Relaxed point defects in Ni31Si12 (P321)

Each is one defect in a periodic cell, named by the atoms that it adds and removes. Nearby atoms may have rearranged, and its site needn't be the most stable one. Unless it was free, the lattice is the bulk crystal's, which may come from another functional.

One interstitial C atom (CNi62Si24), relaxed in PBEsol with the lattice free:
87
Lattice="3.2962 -5.712 0.0042 -9.8972 5.707 -0.0074 19.7825 -11.4031 -24.3662" pbc="T T T"
Ni 19.775 -11.407 -24.348
Ni 13.177 -7.602 -23.598
Ni 17.532 -11.058 -23.231
Ni 14.601 -9.644 -23.232
Ni 10.696 -7.816 -23.236
Ni 18.478 -13.251 -22.038
Ni 15.426 -11.609 -22.035
Ni 12.222 -9.366 -22.04
Si 9.879 -5.698 -21.882
Si 16.479 -9.505 -21.682
Si 13.18 -7.603 -21.062
Ni 14.397 -9.698 -20.754
Ni 10.743 -7.605 -20.753
Ni 17.687 -11.207 -20.739
Ni 18.192 -13.312 -19.487
Ni 15.625 -11.843 -19.481
Ni 13.169 -11.395 -19.505
Ni 12.323 -9.08 -19.492
Ni 6.582 -3.808 -19.247
Si 14.286 -9.627 -18.382
Si 10.838 -7.486 -18.391
Si 7.792 -5.708 -18.331
Ni 13.165 -7.625 -17.563
Ni 11.381 -9.471 -17.17
Ni 13.157 -11.369 -17.101
Ni 9.038 -8.061 -17.134
Ni 5.761 -5.227 -17.149
C 12.584 -8.536 -16.094
Ni 11.166 -7.336 -15.896
Ni 7.766 -5.989 -15.866
Ni 4.207 -3.802 -15.802
Si 6.544 -3.824 -15.494
Si 9.899 -5.716 -14.71
Ni 11.91 -9.516 -14.607
Ni 8.924 -7.748 -14.547
Ni 5.576 -5.552 -14.527
Si 6.656 -7.544 -14.449
Ni 11.181 -7.391 -13.289
Ni 7.913 -5.887 -13.31
Ni 4.116 -3.768 -13.295
Ni 9.903 -9.508 -13.039
Si 12.021 -9.464 -12.197
Si 8.791 -7.694 -12.205
Si 5.607 -5.669 -12.208
Ni 3.328 -5.71 -11.753
Ni 3.303 -1.91 -11.478
Ni 7.552 -5.315 -10.961
Ni 4.842 -3.872 -10.967
Ni 0.817 -2.259 -10.967
Ni 5.478 -5.972 -9.85
Ni 8.581 -7.484 -9.834
Ni 2.421 -3.703 -9.838
Si -0.003 -0.01 -9.464
Si 6.597 -3.814 -9.396
Si 3.295 -1.909 -8.853
Ni 4.539 -4.016 -8.475
Ni 0.853 -1.936 -8.479
Ni -2.104 0.212 -8.48
Ni 8.287 -7.618 -7.268
Ni 5.739 -6.155 -7.271
Ni 2.452 -3.379 -7.271
Ni -0.005 -0.007 -7.19
Ni -3.301 1.895 -6.965
Si 4.339 -3.885 -6.079
Si 1.063 -1.827 -6.081
Si -2.114 -0.023 -6.083
Ni 3.296 -1.908 -5.214
Ni 1.699 -3.82 -4.941
Ni -0.852 -2.34 -4.943
Ni -0.002 -0.007 -4.853
Ni -4.159 0.424 -4.946
Ni 4.165 -3.801 -3.687
Ni 1.22 -1.719 -3.689
Ni -2.099 -0.211 -3.692
Si -3.302 1.895 -3.369
Si -6.602 3.8 -2.748
Si -0.004 -0.006 -2.493
Ni 2.003 -3.855 -2.4
Ni -0.974 -2.055 -2.404
Ni -4.347 0.178 -2.407
Ni 1.384 -1.751 -1.201
Ni -2.218 -0.337 -1.204
Ni -5.785 2.072 -1.204
Ni -3.305 1.898 -0.855
Si 2.13 -3.71 -0.036
Si -1.165 -2.013 -0.038
Si -4.289 -0.004 -0.041
